Relaxed surfaces of Nb2O5 (C2/c)

Miller indices refer to the conventional cell with roughly a = 12.8 Å, b = 4.9 Å, c = 5.6 Å, beta = 105.0°. A slab's termination, or an adsorbate's site, needn't be the most stable one. Unless it was free, the lattice is the bulk crystal's, which may come from another functional.

A (111) slab (16 Nb and 40 O atoms), relaxed in r2SCAN:
56
Lattice="6.8494 0 0 -0.4385 7.4076 0 0 0 27.4632" pbc="T T F"
O 2.617 0.734 7.37
O 6.555 0.045 7.494
O 2.662 4.743 7.814
O 0.683 2.92 7.944
O 4.543 2.659 8.119
Nb 2.555 2.524 8.157
Nb 2.433 6.486 8.348
O 5.8 5.027 8.791
Nb 6.02 3.252 9.092
Nb 5.888 7.014 9.13
O 3.922 6.963 9.291
O 1.022 6.44 9.557
O 2.422 2.078 9.851
O 6.681 1.362 10.035
O 0.583 3.853 10.722
O 4.871 3.187 10.819
O 5.816 6.117 11.331
Nb 1.077 1.887 11.604
Nb 0.929 5.505 11.634
O 2.862 5.534 11.565
O 1.504 0.17 11.93
O 4.406 0.72 12.134
O 2.572 2.733 12.489
Nb 4.469 2.73 12.517
Nb 4.306 6.385 12.483
O 6.514 2.105 12.869
O 0.605 5.031 13.327
O 4.872 4.424 13.394
O 3.047 6.331 14.136
O 5.63 6.938 14.069
O 4.426 1.849 14.594
Nb 6.471 1.224 14.946
O 1.518 1.221 14.974
Nb 6.195 4.976 14.98
O 6.534 3.235 15.329
O 2.587 3.784 15.533
Nb 2.724 5.857 15.829
Nb 3.013 2.067 15.859
O 0.791 5.827 15.898
O 4.686 5.245 16.132
O 6.07 0.767 16.644
O 3.508 0.102 16.741
O 4.259 2.592 17.429
O 1.669 1.876 17.612
O 2.63 4.922 17.906
O 6.58 4.399 18.172
Nb 4.613 4.348 18.333
Nb 4.92 0.702 18.371
O 4.701 6.335 18.672
Nb 1.219 4.876 19.115
O 6.397 1.295 19.344
Nb 1.536 1.43 19.307
O 3.407 1.034 19.519
O 0.99 6.619 19.649
O 4.386 3.909 19.969
O 1.474 3.22 20.093

A (001) slab (8 Nb and 20 O atoms), relaxed in r2SCAN:
28
Lattice="4.8927 0 0 2.4464 6.3976 0 0 0 25.8662" pbc="T T F"
O 4.694 6.031 7.293
O 2.284 4.981 8.265
O 0.887 1.837 8.462
Nb 3.759 6.305 8.679
Nb 6.123 3.642 9.046
O 4.535 4.469 9.608
O 2.78 0.57 9.977
O 2.143 3.407 10.549
O 2.781 5.993 10.96
Nb 3.716 0.633 11.533
O 4.38 2.424 11.553
Nb 3.705 4.252 11.655
O 5.249 5.236 12.262
O 2.15 1.345 12.698
O 2.743 4.261 13.168
O 4.537 0.37 13.605
Nb 1.188 1.354 14.212
O 5.406 3.182 14.313
Nb 6.069 4.973 14.333
O 4.558 6.011 14.906
O 2.75 2.199 15.317
O 2.113 5.036 15.89
O 5.25 1.137 16.258
Nb 3.662 1.964 16.82
Nb 3.58 5.698 17.187
O 4.006 3.768 17.404
O 2.609 0.624 17.601
O 2.645 5.973 18.573

A (11-1) slab (12 Nb and 30 O atoms), relaxed in r2SCAN:
42
Lattice="6.8494 0 0 3.0565 6.7618 0 0 0 26.3264" pbc="T T F"
O 4.833 5.874 7.05
O 6.406 3.923 8.42
O 3.844 3.57 8.567
Nb 5.079 5.28 8.614
O 1.598 1.892 9.018
O 6.702 6.638 9.154
Nb 3.478 1.967 9.301
O 5.517 1.543 9.487
O 3.47 6.104 9.618
Nb 7.01 2.827 9.895
Nb 8.544 6.254 10.064
O 8.203 4.473 10.166
O 5.624 4.153 10.927
O 3.392 2.198 11.133
O 7.331 2.208 11.656
O 8.246 6.757 11.891
O 5.638 6.589 12.392
O 3.352 4.757 12.557
Nb 5.335 4.797 12.652
Nb 3.695 1.437 12.853
O 7.322 4.426 13.132
O 5.209 2.564 13.195
Nb 8.835 5.552 13.473
Nb 7.195 2.193 13.675
O 2.329 2.233 13.769
O 6.892 0.401 13.934
O 4.284 0.233 14.436
O 5.199 4.782 14.67
O 2.289 4.792 15.193
O 6.906 2.837 15.399
O 4.327 2.517 16.16
Nb 3.987 0.736 16.263
Nb 5.52 4.162 16.431
O 2.21 0.886 16.708
O 7.013 5.447 16.839
Nb 9.052 5.023 17.025
O 5.829 0.351 17.173
O 4.083 5.097 17.308
Nb 7.452 1.71 17.712
O 1.837 3.42 17.76
O 6.125 3.067 17.906
O 0.848 1.116 19.276

A (100) slab (8 Nb and 20 O atoms), relaxed in r2SCAN:
28
Lattice="4.8927 0 0 0 5.5791 0 0 0 26.062" pbc="T T F"
O 2.31 1.013 7.349
O 2.583 3.802 7.349
O 4.813 1.219 8.138
Nb 1.354 2.644 8.128
O 0.079 4.009 8.138
Nb 3.539 5.434 8.128
O 1.917 2.553 9.935
O 2.975 5.342 9.935
O 0.263 0.683 11.287
O 4.629 3.473 11.287
Nb 1.254 2.137 11.674
Nb 3.639 4.927 11.674
O 2.784 1.234 12.481
O 2.108 4.023 12.481
O 0.338 2.314 13.581
O 4.555 5.103 13.581
Nb 3.7 1.41 14.388
Nb 1.192 4.2 14.388
O 2.183 0.074 14.775
O 2.71 2.864 14.775
O 4.364 0.995 16.127
O 0.529 3.784 16.127
Nb 3.8 0.903 17.934
O 2.367 2.328 17.924
Nb 1.092 3.693 17.934
O 2.526 5.118 17.924
O 4.756 2.535 18.713
O 0.137 5.324 18.713
